Relaxed surfaces of MnTeBi2Se2O14 (P-31c)

Miller indices refer to the conventional cell with roughly a = 5.1 Å, c = 24.6 Å. A slab's termination, or an adsorbate's site, needn't be the most stable one. Unless it was free, the lattice is the bulk crystal's, which may come from another functional.

A (0001) slab (8 Bi, 4 Mn, 56 O, 8 Se and 4 Te atoms), relaxed in r2SCAN+rVV10:
80
Lattice="5.0991 0 0 0 8.832 0 0 0 39.1828" pbc="T T F"
O 0.005 2.947 7.162
O 2.554 7.358 7.163
Se 0.003 2.944 8.742
Se 2.553 7.358 8.743
O 4.373 1.595 9.434
O 1.534 2.986 9.438
O 4.299 4.247 9.438
O 1.824 6.011 9.437
O 4.084 7.402 9.438
O 1.75 8.662 9.438
Bi 2.554 1.471 10.686
Bi 0.004 5.887 10.688
O 0.615 1.45 12.364
O 3.502 3.158 12.365
O 0.988 4.22 12.365
O 3.164 5.865 12.365
O 0.953 7.574 12.365
O 3.539 8.635 12.364
Te 0.003 2.942 13.43
Mn 2.552 4.415 13.429
Te 2.552 7.359 13.43
Mn 0.003 8.831 13.429
O 4.472 1.45 14.488
O 1.611 3.141 14.487
O 4.126 4.234 14.488
O 1.921 5.867 14.489
O 4.16 7.558 14.488
O 1.578 8.652 14.488
Bi 2.555 1.472 16.18
Bi 5.096 5.887 16.181
O 0.656 1.564 17.347
O 3.587 3.07 17.346
O 0.874 4.197 17.345
O 3.196 5.98 17.348
O 1.027 7.487 17.346
O 3.418 8.61 17.346
Se 0.007 2.943 18.041
Se 2.546 7.36 18.042
O 2.559 1.471 19.554
O 0.009 2.944 19.628
O 5.092 5.888 19.554
O 2.542 7.361 19.629
Se 2.556 1.472 21.141
Se 5.094 5.889 21.142
O 1.683 0.222 21.836
O 4.074 1.345 21.837
O 1.905 2.852 21.835
O 4.228 4.635 21.837
O 1.515 5.762 21.836
O 4.445 7.268 21.836
Bi 0.005 2.945 23.002
Bi 2.546 7.36 23.003
O 3.524 0.18 24.695
O 0.941 1.274 24.695
O 3.18 2.965 24.694
O 0.976 4.598 24.694
O 3.491 5.691 24.696
O 0.629 7.382 24.695
Mn 5.098 0.001 25.754
Te 2.549 1.473 25.752
Mn 2.55 4.417 25.753
Te 0 5.889 25.753
O 1.563 0.197 26.819
O 4.148 1.258 26.818
O 1.937 2.967 26.818
O 4.113 4.612 26.818
O 1.599 5.674 26.817
O 4.486 7.382 26.819
Bi 5.098 2.945 28.495
Bi 2.547 7.361 28.496
O 3.352 0.169 29.745
O 1.018 1.43 29.745
O 3.277 2.821 29.746
O 0.802 4.585 29.744
O 3.568 5.846 29.745
O 0.728 7.237 29.749
Se 2.549 1.474 30.44
Se 5.098 5.888 30.441
O 2.548 1.474 32.02
O 5.096 5.885 32.021

A (0001) slab (16 Bi, 8 Mn, 112 O, 16 Se and 8 Te atoms), relaxed in r2SCAN+rVV10 with the first 84 atoms held:
160
Lattice="5.0991 0 0 0 8.832 0 0 0 63.8337" pbc="T T F"
O 2.551 1.472 19.555
O 0.001 2.944 19.627
O 0.001 5.888 19.555
O 2.551 7.36 19.627
Se 2.551 1.472 21.143
Se 0.001 5.888 21.143
O 1.683 0.218 21.838
O 4.071 1.348 21.837
O 1.899 2.85 21.837
O 4.233 4.634 21.838
O 1.521 5.764 21.837
O 4.449 7.266 21.837
Bi 0.002 2.944 23.007
Bi 2.551 7.36 23.007
O 3.529 0.183 24.694
O 0.945 1.269 24.695
O 3.177 2.964 24.694
O 0.98 4.599 24.694
O 3.495 5.685 24.695
O 0.628 7.38 24.694
Mn 0.001 0 25.754
Te 2.551 1.472 25.754
Mn 2.551 4.416 25.754
Te 0.001 5.888 25.754
O 1.573 0.183 26.814
O 4.157 1.269 26.813
O 1.924 2.964 26.814
O 4.122 4.599 26.814
O 1.607 5.685 26.813
O 4.474 7.38 26.814
Bi 0.001 2.944 28.502
Bi 2.551 7.36 28.502
O 3.418 0.218 29.671
O 1.031 1.348 29.671
O 3.203 2.85 29.671
O 0.869 4.634 29.671
O 3.581 5.764 29.671
O 0.653 7.266 29.671
Se 2.551 1.472 30.366
Se 0.001 5.888 30.366
O 0.002 2.944 31.881
O 2.551 7.36 31.881
O 2.551 1.472 31.953
O 0.002 5.888 31.953
Se 0.002 2.944 33.468
Se 2.551 7.36 33.468
O 4.449 1.566 34.163
O 1.522 3.068 34.162
O 4.234 4.198 34.163
O 1.9 5.982 34.163
O 4.071 7.484 34.162
O 1.684 8.614 34.163
Bi 2.552 1.472 35.332
Bi 0.002 5.888 35.332
O 0.628 1.452 37.02
O 3.495 3.147 37.02
O 0.98 4.233 37.02
O 3.178 5.868 37.02
O 0.946 7.563 37.02
O 3.53 8.649 37.02
Mn 0.002 0 38.08
Te 0.002 2.944 38.08
Mn 2.551 4.416 38.08
Te 2.551 7.36 38.08
O 4.475 1.452 39.139
O 1.608 3.147 39.139
O 4.123 4.233 39.139
O 1.925 5.868 39.139
O 4.157 7.563 39.139
O 1.573 8.649 39.139
Bi 2.551 1.472 40.827
Bi 0.002 5.888 40.827
O 0.654 1.566 41.996
O 3.581 3.068 41.997
O 0.869 4.198 41.996
O 3.203 5.982 41.996
O 1.032 7.484 41.997
O 3.419 8.614 41.996
Se 0.002 2.944 42.691
Se 2.551 7.36 42.691
O 2.552 1.472 44.206
O 0.002 5.888 44.206
O 0.002 2.944 44.278
O 2.552 7.36 44.278
O 0.002 2.946 7.158
O 2.549 7.36 7.158
Se 0.001 2.943 8.737
Se 2.55 7.359 8.737
O 4.371 1.595 9.43
O 1.531 2.986 9.433
O 4.297 4.246 9.434
O 1.822 6.011 9.432
O 4.08 7.402 9.432
O 1.747 8.663 9.434
Bi 2.551 1.471 10.682
Bi 0.001 5.888 10.682
O 0.612 1.45 12.361
O 3.501 3.159 12.362
O 0.987 4.22 12.361
O 3.162 5.866 12.362
O 0.952 7.575 12.363
O 3.536 8.635 12.362
Mn 0.001 -0.001 13.426
Te 0.001 2.944 13.427
Mn 2.55 4.416 13.426
Te 2.551 7.359 13.428
O 4.47 1.451 14.485
O 1.609 3.142 14.485
O 4.124 4.235 14.486
O 1.92 5.867 14.486
O 4.159 7.558 14.485
O 1.575 8.652 14.486
Bi 2.553 1.473 16.176
Bi 5.098 5.886 16.177
O 0.654 1.565 17.346
O 3.582 3.069 17.345
O 0.872 4.196 17.345
O 3.201 5.981 17.346
O 1.031 7.485 17.344
O 3.418 8.613 17.344
Se 0.003 2.944 18.04
Se 2.55 7.359 18.04
Se 2.553 1.473 45.794
Se 0 5.888 45.794
O 1.685 0.219 46.489
O 4.072 1.347 46.489
O 1.901 2.851 46.488
O 4.231 4.636 46.489
O 1.52 5.763 46.489
O 4.448 7.267 46.488
Bi 0.005 2.946 47.656
Bi 2.549 7.359 47.658
O 3.527 0.18 49.348
O 0.943 1.274 49.348
O 3.183 2.965 49.347
O 0.978 4.597 49.348
O 3.494 5.69 49.349
O 0.632 7.381 49.349
Mn 0.002 0.001 50.408
Te 2.552 1.473 50.405
Mn 2.552 4.416 50.408
Te 0.002 5.888 50.406
O 1.566 0.197 51.472
O 4.151 1.257 51.471
O 1.94 2.966 51.472
O 4.116 4.612 51.472
O 1.602 5.673 51.471
O 4.49 7.382 51.472
Bi 0.003 2.944 53.152
Bi 2.551 7.361 53.152
O 3.356 0.169 54.4
O 1.022 1.43 54.402
O 3.281 2.821 54.402
O 0.806 4.586 54.4
O 3.572 5.846 54.4
O 0.732 7.237 54.404
Se 2.553 1.473 55.096
Se 0.003 5.889 55.096
O 2.553 1.472 56.676
O 0.002 5.886 56.676
